Relaxed crystal structures

Ni16Si15CO48 (P1), relaxed in r2SCAN+U:
{"group": "P1", "cell": {"a": 10.204, "b": 9.96, "c": 10.213, "alpha": 78.81, "beta": 117.96, "gamma": 78.41}, "sites": [["Ni", "1a", 0.6725, 0, 0.5775], ["Ni", "1a", 0.4198, 0.5033, 0.8261], ["Ni", "1a", 0.326, 0.0004, 0.4201], ["Ni", "1a", 0.0767, 0.4988, 0.6709], ["Ni", "1a", 0.996, -0.0009, 0.2544], ["Ni", "1a", 0.243, 0.5095, -0.0026], ["Ni", "1a", 0.0154, -0.016, 0.7523], ["Ni", "1a", 0.251, 0.5031, 0.496], ["Ni", "1a", 0.1743, -0.0049, 0.0766], ["Ni", "1a", 0.9182, 0.4995, 0.3254], ["Ni", "1a", 0.8227, -0.0034, 0.922], ["Ni", "1a", 0.5734, 0.5031, 0.17], ["Ni", "1a", 0.4884, 0.005, 0.746], ["Ni", "1a", 0.748, 0.4946, 0.505], ["Ni", "1a", 0.5029, -0.0029, 0.2455], ["Ni", "1a", 0.7489, 0.5014, 0.9947], ["C", "1a", 0.3063, 0.7864, 0.9035], ["Si", "1a", 0.5554, 0.2938, 0.6438], ["Si", "1a", 0.1936, 0.2088, 0.5999], ["Si", "1a", 0.9419, 0.7043, 0.8548], ["Si", "1a", 0.353, 0.2065, 0.9422], ["Si", "1a", 0.1025, 0.7044, 0.1945], ["Si", "1a", 0.1479, 0.7948, 0.5675], ["Si", "1a", 0.3936, 0.2953, 0.3017], ["Si", "1a", 0.8037, 0.7914, 0.398], ["Si", "1a", 0.0535, 0.2918, 0.1433], ["Si", "1a", 0.6927, 0.2066, 0.1025], ["Si", "1a", 0.4437, 0.704, 0.3561], ["Si", "1a", 0.8562, 0.2021, 0.4452], ["Si", "1a", 0.6009, 0.7078, 0.6946], ["Si", "1a", 0.6255, 0.7928, 0.0517], ["Si", "1a", 0.9, 0.2861, 0.8049], ["O", "1a", 0.8776, 0.8803, 0.7903], ["O", "1a", 0.1264, 0.3849, 0.5348], ["O", "1a", 0.6204, 0.1172, 0.7126], ["O", "1a", 0.3613, 0.6372, 0.9541], ["O", "1a", 0.4637, 0.1188, 0.3677], ["O", "1a", 0.2124, 0.6184, 0.6239], ["O", "1a", 0.0357, 0.8808, 0.127], ["O", "1a", 0.2867, 0.3833, 0.8784], ["O", "1a", 0.6997, 0.8728, 0.4551], ["O", "1a", 0.4533, 0.3795, 0.7004], ["O", "1a", 0.7958, 0.1228, 0.0456], ["O", "1a", 0.0405, 0.6225, 0.7933], ["O", "1a", 0.2958, 0.1197, 0.0422], ["O", "1a", 0.5429, 0.6264, 0.7966], ["O", "1a", 0.1989, 0.8811, 0.4598], ["O", "1a", 0.957, 0.3695, 0.7026], ["O", "1a", 0.1877, 0.8449, 0.7243], ["O", "1a", 0.4297, 0.3495, 0.4527], ["O", "1a", 0.3235, 0.1524, 0.7914], ["O", "1a", 0.0721, 0.6476, 0.0458], ["O", "1a", 0.544, 0.1504, 0.0714], ["O", "1a", 0.2932, 0.6498, 0.3246], ["O", "1a", 0.9549, 0.8477, 0.4399], ["O", "1a", 0.2025, 0.3478, 0.1776], ["O", "1a", 0.3763, 0.8806, 0.2863], ["O", "1a", 0.6247, 0.3833, 0.0356], ["O", "1a", 0.1204, 0.115, 0.2108], ["O", "1a", 0.8696, 0.615, 0.4617], ["O", "1a", 0.9681, 0.1091, 0.8711], ["O", "1a", 0.7053, 0.6169, 0.1203], ["O", "1a", 0.5348, 0.8839, 0.6264], ["O", "1a", 0.7845, 0.3786, 0.3775], ["O", "1a", 0.2196, 0.8483, 0.9549], ["O", "1a", 0.9488, 0.3763, 0.1983], ["O", "1a", 0.2956, 0.1308, 0.5391], ["O", "1a", 0.5472, 0.6192, 0.301], ["O", "1a", 0.806, 0.1144, 0.5516], ["O", "1a", 0.0426, 0.6242, 0.2953], ["O", "1a", 0.6801, 0.8806, 0.9489], ["O", "1a", 0.4459, 0.3828, 0.1965], ["O", "1a", 0.6704, 0.8471, 0.2058], ["O", "1a", 0.9291, 0.3444, 0.9521], ["O", "1a", 0.8215, 0.1486, 0.2935], ["O", "1a", 0.5698, 0.6495, 0.5471], ["O", "1a", 0.0478, 0.149, 0.5671], ["O", "1a", 0.7923, 0.6501, 0.8255], ["O", "1a", 0.4312, 0.8413, 0.927], ["O", "1a", 0.7081, 0.3444, 0.6764]]}

Ni16SnSi15O48 (P1), relaxed in r2SCAN+U:
{"group": "P1", "cell": {"a": 10.318, "b": 10.059, "c": 10.302, "alpha": 78.29, "beta": 117.78, "gamma": 78.82}, "sites": [["Ni", "1a", 0.6725, 0, 0.5775], ["Ni", "1a", 0.4232, 0.494, 0.8265], ["Ni", "1a", 0.326, 0.0008, 0.4288], ["Ni", "1a", 0.073, 0.5029, 0.674], ["Ni", "1a", 0.9956, 0.0007, 0.2555], ["Ni", "1a", 0.2501, 0.4876, 0.0079], ["Ni", "1a", -0.0078, 0.0097, 0.7456], ["Ni", "1a", 0.2478, 0.5019, 0.4993], ["Ni", "1a", 0.1664, 0.011, 0.0842], ["Ni", "1a", 0.9216, 0.5014, 0.3289], ["Ni", "1a", 0.8322, 0.0034, 0.9247], ["Ni", "1a", 0.5803, 0.4917, 0.1759], ["Ni", "1a", 0.5094, -0.0058, 0.7585], ["Ni", "1a", 0.7408, 0.5066, 0.4977], ["Ni", "1a", 0.4983, 0.0027, 0.251], ["Ni", "1a", 0.7522, 0.4985, 0.9986], ["Sn", "1a", 0.3067, 0.7941, 0.8993], ["Si", "1a", 0.5538, 0.2937, 0.6476], ["Si", "1a", 0.1907, 0.2069, 0.6057], ["Si", "1a", 0.9435, 0.7079, 0.8557], ["Si", "1a", 0.3484, 0.2061, 0.9446], ["Si", "1a", 0.1007, 0.7103, 0.1952], ["Si", "1a", 0.1341, 0.7969, 0.5475], ["Si", "1a", 0.3965, 0.2908, 0.3108], ["Si", "1a", 0.8011, 0.7967, 0.3885], ["Si", "1a", 0.0552, 0.297, 0.1498], ["Si", "1a", 0.6907, 0.2043, 0.1032], ["Si", "1a", 0.4393, 0.7091, 0.3514], ["Si", "1a", 0.8486, 0.2101, 0.4417], ["Si", "1a", 0.605, 0.7045, 0.6925], ["Si", "1a", 0.6605, 0.7928, 0.0562], ["Si", "1a", 0.8893, 0.3013, 0.8069], ["O", "1a", 0.8758, 0.8833, 0.7833], ["O", "1a", 0.1257, 0.383, 0.5379], ["O", "1a", 0.6237, 0.1185, 0.715], ["O", "1a", 0.3842, 0.5884, 0.9699], ["O", "1a", 0.4607, 0.1157, 0.3781], ["O", "1a", 0.2086, 0.6215, 0.6226], ["O", "1a", 0.0369, 0.8855, 0.1331], ["O", "1a", 0.281, 0.3808, 0.8756], ["O", "1a", 0.702, 0.8826, 0.4456], ["O", "1a", 0.4453, 0.3741, 0.6993], ["O", "1a", 0.7975, 0.1206, 0.0525], ["O", "1a", 0.0538, 0.621, 0.809], ["O", "1a", 0.2984, 0.1273, 0.0564], ["O", "1a", 0.5505, 0.6191, 0.7962], ["O", "1a", 0.2007, 0.8776, 0.4548], ["O", "1a", 0.9405, 0.3861, 0.6997], ["O", "1a", 0.1374, 0.8633, 0.6805], ["O", "1a", 0.4332, 0.3485, 0.4574], ["O", "1a", 0.3001, 0.1507, 0.7963], ["O", "1a", 0.0616, 0.6567, 0.0457], ["O", "1a", 0.5392, 0.152, 0.0614], ["O", "1a", 0.2911, 0.6539, 0.3186], ["O", "1a", 0.9485, 0.849, 0.41], ["O", "1a", 0.2061, 0.3496, 0.1853], ["O", "1a", 0.3753, 0.8843, 0.2888], ["O", "1a", 0.6294, 0.379, 0.0353], ["O", "1a", 0.1199, 0.1219, 0.2195], ["O", "1a", 0.8681, 0.6216, 0.4628], ["O", "1a", 0.957, 0.1266, 0.8729], ["O", "1a", 0.7132, 0.618, 0.1204], ["O", "1a", 0.5376, 0.88, 0.6286], ["O", "1a", 0.7841, 0.3859, 0.3779], ["O", "1a", 0.1797, 0.8967, 0.9558], ["O", "1a", 0.9514, 0.38, 0.2037], ["O", "1a", 0.3019, 0.1208, 0.5599], ["O", "1a", 0.5383, 0.6279, 0.2905], ["O", "1a", 0.7921, 0.1306, 0.5464], ["O", "1a", 0.0482, 0.6241, 0.3005], ["O", "1a", 0.7264, 0.8676, 0.9599], ["O", "1a", 0.4547, 0.3673, 0.2065], ["O", "1a", 0.678, 0.8481, 0.2001], ["O", "1a", 0.9311, 0.3523, 0.9595], ["O", "1a", 0.8093, 0.1536, 0.2936], ["O", "1a", 0.5689, 0.6527, 0.5409], ["O", "1a", 0.0375, 0.1571, 0.5607], ["O", "1a", 0.7943, 0.6516, 0.8138], ["O", "1a", 0.4748, 0.8634, 0.9164], ["O", "1a", 0.6998, 0.3535, 0.6876]]}

Ni16TiSi15O48 (P1), relaxed in r2SCAN+U:
{"group": "P1", "cell": {"a": 10.273, "b": 10.051, "c": 10.272, "alpha": 78.35, "beta": 117.6, "gamma": 78.46}, "sites": [["Ni", "1a", 0.6725, 0, 0.5775], ["Ni", "1a", 0.4202, 0.4982, 0.8265], ["Ni", "1a", 0.326, 0.0007, 0.4262], ["Ni", "1a", 0.0739, 0.5015, 0.6723], ["Ni", "1a", 0.9943, 0.0015, 0.2522], ["Ni", "1a", 0.2472, 0.4936, 0.006], ["Ni", "1a", -0.001, 0.003, 0.7445], ["Ni", "1a", 0.2498, 0.5009, 0.4975], ["Ni", "1a", 0.1686, 0.006, 0.0813], ["Ni", "1a", 0.921, 0.501, 0.3266], ["Ni", "1a", 0.8305, 0.0023, 0.9228], ["Ni", "1a", 0.5766, 0.4972, 0.1736], ["Ni", "1a", 0.5047, -0.0042, 0.7583], ["Ni", "1a", 0.7436, 0.5027, 0.4998], ["Ni", "1a", 0.4998, 0.0014, 0.2489], ["Ni", "1a", 0.75, 0.5004, 0.9969], ["Ti", "1a", 0.3001, 0.7975, 0.8871], ["Si", "1a", 0.5541, 0.2934, 0.6469], ["Si", "1a", 0.1924, 0.2073, 0.6055], ["Si", "1a", 0.9431, 0.7066, 0.8552], ["Si", "1a", 0.351, 0.2072, 0.945], ["Si", "1a", 0.1026, 0.7085, 0.1944], ["Si", "1a", 0.1321, 0.7963, 0.5441], ["Si", "1a", 0.3952, 0.2921, 0.3087], ["Si", "1a", 0.7996, 0.795, 0.388], ["Si", "1a", 0.0543, 0.2954, 0.1463], ["Si", "1a", 0.6917, 0.2066, 0.1033], ["Si", "1a", 0.4416, 0.7079, 0.3537], ["Si", "1a", 0.8512, 0.2086, 0.4425], ["Si", "1a", 0.6036, 0.7059, 0.6937], ["Si", "1a", 0.6525, 0.7946, 0.0541], ["Si", "1a", 0.8925, 0.2964, 0.8052], ["O", "1a", 0.8784, 0.8824, 0.7852], ["O", "1a", 0.1261, 0.3832, 0.5361], ["O", "1a", 0.6223, 0.1179, 0.7141], ["O", "1a", 0.3746, 0.6035, 0.9665], ["O", "1a", 0.4614, 0.1166, 0.3753], ["O", "1a", 0.2076, 0.6209, 0.6196], ["O", "1a", 0.0373, 0.8842, 0.1301], ["O", "1a", 0.2831, 0.3824, 0.877], ["O", "1a", 0.7028, 0.8802, 0.4485], ["O", "1a", 0.4485, 0.3763, 0.7009], ["O", "1a", 0.796, 0.124, 0.0481], ["O", "1a", 0.0483, 0.6198, 0.8031], ["O", "1a", 0.2973, 0.1258, 0.052], ["O", "1a", 0.5467, 0.622, 0.7959], ["O", "1a", 0.1992, 0.8783, 0.4528], ["O", "1a", 0.9457, 0.3808, 0.6997], ["O", "1a", 0.1383, 0.8596, 0.6808], ["O", "1a", 0.4295, 0.3483, 0.4566], ["O", "1a", 0.3101, 0.153, 0.7958], ["O", "1a", 0.0679, 0.6546, 0.045], ["O", "1a", 0.5418, 0.1525, 0.067], ["O", "1a", 0.2929, 0.6531, 0.3207], ["O", "1a", 0.9461, 0.8481, 0.4063], ["O", "1a", 0.2047, 0.3491, 0.1823], ["O", "1a", 0.3763, 0.8835, 0.2885], ["O", "1a", 0.6267, 0.382, 0.0358], ["O", "1a", 0.1202, 0.1199, 0.216], ["O", "1a", 0.8682, 0.6196, 0.4612], ["O", "1a", 0.961, 0.1209, 0.8707], ["O", "1a", 0.7116, 0.619, 0.12], ["O", "1a", 0.5371, 0.8815, 0.6289], ["O", "1a", 0.7843, 0.3843, 0.3766], ["O", "1a", 0.1984, 0.8851, 0.9593], ["O", "1a", 0.9498, 0.3792, 0.2004], ["O", "1a", 0.3, 0.1209, 0.5555], ["O", "1a", 0.543, 0.6243, 0.296], ["O", "1a", 0.795, 0.1263, 0.5462], ["O", "1a", 0.0479, 0.6226, 0.2974], ["O", "1a", 0.7191, 0.8715, 0.9592], ["O", "1a", 0.4526, 0.3723, 0.2054], ["O", "1a", 0.6711, 0.8488, 0.1998], ["O", "1a", 0.9308, 0.3493, 0.9561], ["O", "1a", 0.8161, 0.153, 0.2938], ["O", "1a", 0.5698, 0.6526, 0.5437], ["O", "1a", 0.0409, 0.1553, 0.5669], ["O", "1a", 0.7935, 0.652, 0.8195], ["O", "1a", 0.4656, 0.86, 0.9171], ["O", "1a", 0.7022, 0.3502, 0.6829]]}

Ni16ZrSi15O48 (P1), relaxed in r2SCAN+U:
{"group": "P1", "cell": {"a": 10.235, "b": 9.652, "c": 10.241, "alpha": 80.73, "beta": 119.09, "gamma": 80.81}, "sites": [["Ni", "1a", 0.6725, 0, 0.5775], ["Ni", "1a", 0.3916, 0.488, 0.7965], ["Ni", "1a", 0.3284, 0, 0.4253], ["Ni", "1a", 0.0452, 0.4981, 0.6406], ["Ni", "1a", 0.9969, 0.0071, 0.2568], ["Ni", "1a", 0.2116, 0.4743, -0.0267], ["Ni", "1a", 0.0017, 0.0095, 0.7466], ["Ni", "1a", 0.2187, 0.4931, 0.4612], ["Ni", "1a", 0.1678, 0.0081, 0.0832], ["Ni", "1a", 0.8905, 0.4964, 0.2971], ["Ni", "1a", 0.8331, 0.0034, 0.9224], ["Ni", "1a", 0.5504, 0.4854, 0.1452], ["Ni", "1a", 0.5083, 0.002, 0.7626], ["Ni", "1a", 0.7074, 0.4954, 0.4676], ["Ni", "1a", 0.5059, 0.0047, 0.2495], ["Ni", "1a", 0.7189, 0.4935, 0.9603], ["Zr", "1a", 0.2864, 0.787, 0.8764], ["Si", "1a", 0.5742, 0.304, 0.6607], ["Si", "1a", 0.1461, 0.1916, 0.5589], ["Si", "1a", 0.9288, 0.7054, 0.8384], ["Si", "1a", 0.309, 0.1881, 0.8946], ["Si", "1a", 0.0837, 0.7077, 0.1788], ["Si", "1a", 0.118, 0.7957, 0.525], ["Si", "1a", 0.4113, 0.2999, 0.3279], ["Si", "1a", 0.7853, 0.793, 0.3741], ["Si", "1a", 0.0736, 0.3062, 0.1622], ["Si", "1a", 0.6468, 0.192, 0.0584], ["Si", "1a", 0.4249, 0.706, 0.3348], ["Si", "1a", 0.8086, 0.1944, 0.3944], ["Si", "1a", 0.5868, 0.7037, 0.677], ["Si", "1a", 0.644, 0.7934, 0.0396], ["Si", "1a", 0.9083, 0.3085, 0.8233], ["O", "1a", 0.8717, 0.883, 0.7784], ["O", "1a", 0.0932, 0.3705, 0.5064], ["O", "1a", 0.6287, 0.126, 0.7148], ["O", "1a", 0.3551, 0.5766, 0.9468], ["O", "1a", 0.4641, 0.1218, 0.3807], ["O", "1a", 0.1842, 0.6183, 0.5958], ["O", "1a", 0.0311, 0.8851, 0.1265], ["O", "1a", 0.2492, 0.3655, 0.8369], ["O", "1a", 0.6974, 0.8738, 0.4453], ["O", "1a", 0.4207, 0.3822, 0.6545], ["O", "1a", 0.7979, 0.1153, 0.0606], ["O", "1a", 0.0318, 0.6261, 0.7789], ["O", "1a", 0.3129, 0.1127, 0.0475], ["O", "1a", 0.5191, 0.6255, 0.7715], ["O", "1a", 0.1972, 0.8714, 0.4434], ["O", "1a", 0.9035, 0.3882, 0.6713], ["O", "1a", 0.1186, 0.8715, 0.6565], ["O", "1a", 0.5324, 0.3545, 0.4776], ["O", "1a", 0.1874, 0.1351, 0.7424], ["O", "1a", 0.0493, 0.6473, 0.028], ["O", "1a", 0.4929, 0.1423, -0.0626], ["O", "1a", 0.274, 0.6462, 0.3048], ["O", "1a", 0.9323, 0.8506, 0.387], ["O", "1a", 0.2277, 0.3554, 0.2843], ["O", "1a", 0.3723, 0.8835, 0.2828], ["O", "1a", 0.5963, 0.3695, 0.0038], ["O", "1a", 0.126, 0.1283, 0.2175], ["O", "1a", 0.8434, 0.6156, 0.4365], ["O", "1a", 0.9622, 0.1309, 0.8754], ["O", "1a", 0.6876, 0.6157, 0.0941], ["O", "1a", 0.5334, 0.8811, 0.624], ["O", "1a", 0.7554, 0.3731, 0.3439], ["O", "1a", 0.1804, 0.8816, 0.9582], ["O", "1a", 0.9208, 0.3851, 0.1561], ["O", "1a", 0.2995, 0.1131, 0.5652], ["O", "1a", 0.5161, 0.6267, 0.2648], ["O", "1a", 0.8089, 0.1184, 0.5448], ["O", "1a", 0.0209, 0.6246, 0.2754], ["O", "1a", 0.722, 0.8642, 0.9542], ["O", "1a", 0.41, 0.3709, 0.1759], ["O", "1a", 0.6562, 0.8518, 0.1863], ["O", "1a", 1.0331, 0.3568, 0.9785], ["O", "1a", 0.6887, 0.1428, 0.2415], ["O", "1a", 0.5541, 0.6446, 0.5244], ["O", "1a", -0.0092, 0.1449, 0.4341], ["O", "1a", 0.7771, 0.643, 0.8008], ["O", "1a", 0.4603, 0.8679, 0.9024], ["O", "1a", 0.7252, 0.358, 0.7818]]}

Ni16HfSi15O48 (P1), relaxed in r2SCAN+U:
{"group": "P1", "cell": {"a": 10.236, "b": 9.649, "c": 10.241, "alpha": 80.71, "beta": 119.09, "gamma": 80.79}, "sites": [["Ni", "1a", 0.6725, 0, 0.5775], ["Ni", "1a", 0.3913, 0.4885, 0.7963], ["Ni", "1a", 0.3285, -0.0001, 0.4251], ["Ni", "1a", 0.0452, 0.4976, 0.6405], ["Ni", "1a", 0.9971, 0.0068, 0.2568], ["Ni", "1a", 0.2113, 0.4757, -0.0272], ["Ni", "1a", 0.0018, 0.0092, 0.7474], ["Ni", "1a", 0.2188, 0.4925, 0.4608], ["Ni", "1a", 0.1682, 0.0076, 0.0832], ["Ni", "1a", 0.8906, 0.4962, 0.297], ["Ni", "1a", 0.833, 0.0034, 0.9224], ["Ni", "1a", 0.5499, 0.4861, 0.1447], ["Ni", "1a", 0.5082, 0.0021, 0.7624], ["Ni", "1a", 0.7077, 0.4951, 0.4676], ["Ni", "1a", 0.5061, 0.0046, 0.2496], ["Ni", "1a", 0.7188, 0.4936, 0.9602], ["Hf", "1a", 0.2874, 0.7886, 0.8762], ["Si", "1a", 0.5742, 0.3041, 0.6605], ["Si", "1a", 0.1462, 0.1913, 0.559], ["Si", "1a", 0.9286, 0.7052, 0.8381], ["Si", "1a", 0.3092, 0.1883, 0.8947], ["Si", "1a", 0.0839, 0.7074, 0.1785], ["Si", "1a", 0.1192, 0.7947, 0.5253], ["Si", "1a", 0.4112, 0.3002, 0.3275], ["Si", "1a", 0.7859, 0.7928, 0.3748], ["Si", "1a", 0.0735, 0.3061, 0.162], ["Si", "1a", 0.6467, 0.1922, 0.0585], ["Si", "1a", 0.4251, 0.7058, 0.3349], ["Si", "1a", 0.8088, 0.1942, 0.3945], ["Si", "1a", 0.5867, 0.7037, 0.6769], ["Si", "1a", 0.6443, 0.7934, 0.0401], ["Si", "1a", 0.9083, 0.3083, 0.8233], ["O", "1a", 0.8716, 0.8829, 0.7785], ["O", "1a", 0.0931, 0.3702, 0.5061], ["O", "1a", 0.6288, 0.1259, 0.7148], ["O", "1a", 0.354, 0.5792, 0.9458], ["O", "1a", 0.4642, 0.122, 0.3804], ["O", "1a", 0.1843, 0.6172, 0.5951], ["O", "1a", 0.0311, 0.8849, 0.1262], ["O", "1a", 0.2494, 0.3658, 0.8371], ["O", "1a", 0.6976, 0.8735, 0.4456], ["O", "1a", 0.4207, 0.382, 0.6546], ["O", "1a", 0.7979, 0.1154, 0.0607], ["O", "1a", 0.0304, 0.6257, 0.7778], ["O", "1a", 0.313, 0.1128, 0.0476], ["O", "1a", 0.5188, 0.6258, 0.7714], ["O", "1a", 0.1976, 0.8708, 0.4431], ["O", "1a", 0.9037, 0.3876, 0.6712], ["O", "1a", 0.1221, 0.8694, 0.6583], ["O", "1a", 0.5322, 0.3546, 0.4774], ["O", "1a", 0.1877, 0.1351, 0.7427], ["O", "1a", 0.0497, 0.6469, 0.0277], ["O", "1a", 0.493, 0.1423, -0.0625], ["O", "1a", 0.2743, 0.6459, 0.3044], ["O", "1a", 0.9331, 0.8506, 0.3885], ["O", "1a", 0.2276, 0.3553, 0.2841], ["O", "1a", 0.3725, 0.8834, 0.2829], ["O", "1a", 0.5959, 0.3698, 0.0038], ["O", "1a", 0.1261, 0.128, 0.2174], ["O", "1a", 0.8437, 0.6153, 0.4365], ["O", "1a", 0.9622, 0.1306, 0.8757], ["O", "1a", 0.6878, 0.6157, 0.0942], ["O", "1a", 0.5334, 0.8812, 0.6239], ["O", "1a", 0.7553, 0.3729, 0.3437], ["O", "1a", 0.1811, 0.8811, 0.9583], ["O", "1a", 0.9208, 0.3849, 0.156], ["O", "1a", 0.2995, 0.1127, 0.5652], ["O", "1a", 0.5167, 0.6266, 0.2652], ["O", "1a", 0.8093, 0.1179, 0.5451], ["O", "1a", 0.0209, 0.6245, 0.275], ["O", "1a", 0.7212, 0.8646, 0.9538], ["O", "1a", 0.4096, 0.3718, 0.1754], ["O", "1a", 0.6571, 0.8519, 0.1868], ["O", "1a", 1.0329, 0.3568, 0.9783], ["O", "1a", 0.6887, 0.1426, 0.2416], ["O", "1a", 0.5541, 0.6445, 0.5245], ["O", "1a", -0.009, 0.1442, 0.4345], ["O", "1a", 0.7769, 0.643, 0.8012], ["O", "1a", 0.4601, 0.8677, 0.9034], ["O", "1a", 0.7251, 0.3579, 0.7817]]}

Ni16GeSi15O48 (P1), relaxed in r2SCAN+U:
{"group": "P1", "cell": {"a": 10.266, "b": 10.035, "c": 10.264, "alpha": 78.41, "beta": 117.74, "gamma": 78.61}, "sites": [["Ni", "1a", 0.6725, 0, 0.5775], ["Ni", "1a", 0.4229, 0.4979, 0.8268], ["Ni", "1a", 0.3272, 0.0003, 0.4247], ["Ni", "1a", 0.0761, 0.501, 0.6729], ["Ni", "1a", 0.9968, 0, 0.2534], ["Ni", "1a", 0.2477, 0.4958, 0.0045], ["Ni", "1a", -0.0006, 0.0031, 0.746], ["Ni", "1a", 0.2513, 0.5007, 0.4976], ["Ni", "1a", 0.1708, 0.0042, 0.0801], ["Ni", "1a", 0.9224, 0.5005, 0.3277], ["Ni", "1a", 0.8293, 0.0013, 0.9229], ["Ni", "1a", 0.5789, 0.4972, 0.174], ["Ni", "1a", 0.501, -0.0028, 0.7555], ["Ni", "1a", 0.7452, 0.5022, 0.501], ["Ni", "1a", 0.5015, 0.0012, 0.2482], ["Ni", "1a", 0.7525, 0.4994, 0.9974], ["Ge", "1a", 0.3055, 0.7935, 0.8955], ["Si", "1a", 0.5549, 0.2932, 0.6461], ["Si", "1a", 0.1937, 0.2069, 0.6052], ["Si", "1a", 0.9443, 0.707, 0.8547], ["Si", "1a", 0.353, 0.2068, 0.9448], ["Si", "1a", 0.1036, 0.7078, 0.1945], ["Si", "1a", 0.1409, 0.7946, 0.5514], ["Si", "1a", 0.3959, 0.2926, 0.3072], ["Si", "1a", 0.8036, 0.7946, 0.3922], ["Si", "1a", 0.0554, 0.2946, 0.1467], ["Si", "1a", 0.6938, 0.2058, 0.1045], ["Si", "1a", 0.4431, 0.7075, 0.3534], ["Si", "1a", 0.8528, 0.2079, 0.4438], ["Si", "1a", 0.6049, 0.7057, 0.6937], ["Si", "1a", 0.6507, 0.7931, 0.0553], ["Si", "1a", 0.8936, 0.2958, 0.8058], ["O", "1a", 0.8775, 0.8826, 0.7856], ["O", "1a", 0.1275, 0.3828, 0.5369], ["O", "1a", 0.622, 0.1176, 0.7137], ["O", "1a", 0.377, 0.6062, 0.9651], ["O", "1a", 0.4624, 0.1171, 0.3737], ["O", "1a", 0.2116, 0.619, 0.6217], ["O", "1a", 0.0372, 0.8834, 0.1295], ["O", "1a", 0.2853, 0.3821, 0.8777], ["O", "1a", 0.7029, 0.8792, 0.4495], ["O", "1a", 0.4502, 0.376, 0.7008], ["O", "1a", 0.7976, 0.1223, 0.0496], ["O", "1a", 0.0494, 0.6221, 0.8015], ["O", "1a", 0.2983, 0.1248, 0.0503], ["O", "1a", 0.5492, 0.6212, 0.7966], ["O", "1a", 0.2019, 0.8768, 0.453], ["O", "1a", 0.9481, 0.38, 0.7015], ["O", "1a", 0.1601, 0.8557, 0.6937], ["O", "1a", 0.4301, 0.3484, 0.4556], ["O", "1a", 0.3156, 0.1522, 0.7956], ["O", "1a", 0.0686, 0.6531, 0.0452], ["O", "1a", 0.5437, 0.1517, 0.0691], ["O", "1a", 0.2942, 0.6524, 0.3203], ["O", "1a", 0.9521, 0.8486, 0.4197], ["O", "1a", 0.2053, 0.3488, 0.1807], ["O", "1a", 0.3777, 0.8831, 0.2877], ["O", "1a", 0.6287, 0.3812, 0.0365], ["O", "1a", 0.1213, 0.1191, 0.2152], ["O", "1a", 0.8705, 0.619, 0.4626], ["O", "1a", 0.9616, 0.1204, 0.8721], ["O", "1a", 0.7129, 0.6177, 0.121], ["O", "1a", 0.5373, 0.8814, 0.6286], ["O", "1a", 0.7862, 0.3837, 0.378], ["O", "1a", 0.1946, 0.8837, 0.9536], ["O", "1a", 0.9522, 0.3782, 0.2021], ["O", "1a", 0.2989, 0.1219, 0.5522], ["O", "1a", 0.5448, 0.6245, 0.2957], ["O", "1a", 0.7959, 0.1258, 0.5467], ["O", "1a", 0.0484, 0.6233, 0.298], ["O", "1a", 0.7109, 0.8739, 0.9554], ["O", "1a", 0.4527, 0.3742, 0.2038], ["O", "1a", 0.677, 0.8482, 0.2025], ["O", "1a", 0.9297, 0.3495, 0.9563], ["O", "1a", 0.8183, 0.1524, 0.295], ["O", "1a", 0.571, 0.652, 0.5436], ["O", "1a", 0.0427, 0.1541, 0.5687], ["O", "1a", 0.795, 0.6515, 0.819], ["O", "1a", 0.4614, 0.8555, 0.9202], ["O", "1a", 0.7034, 0.3498, 0.6816]]}
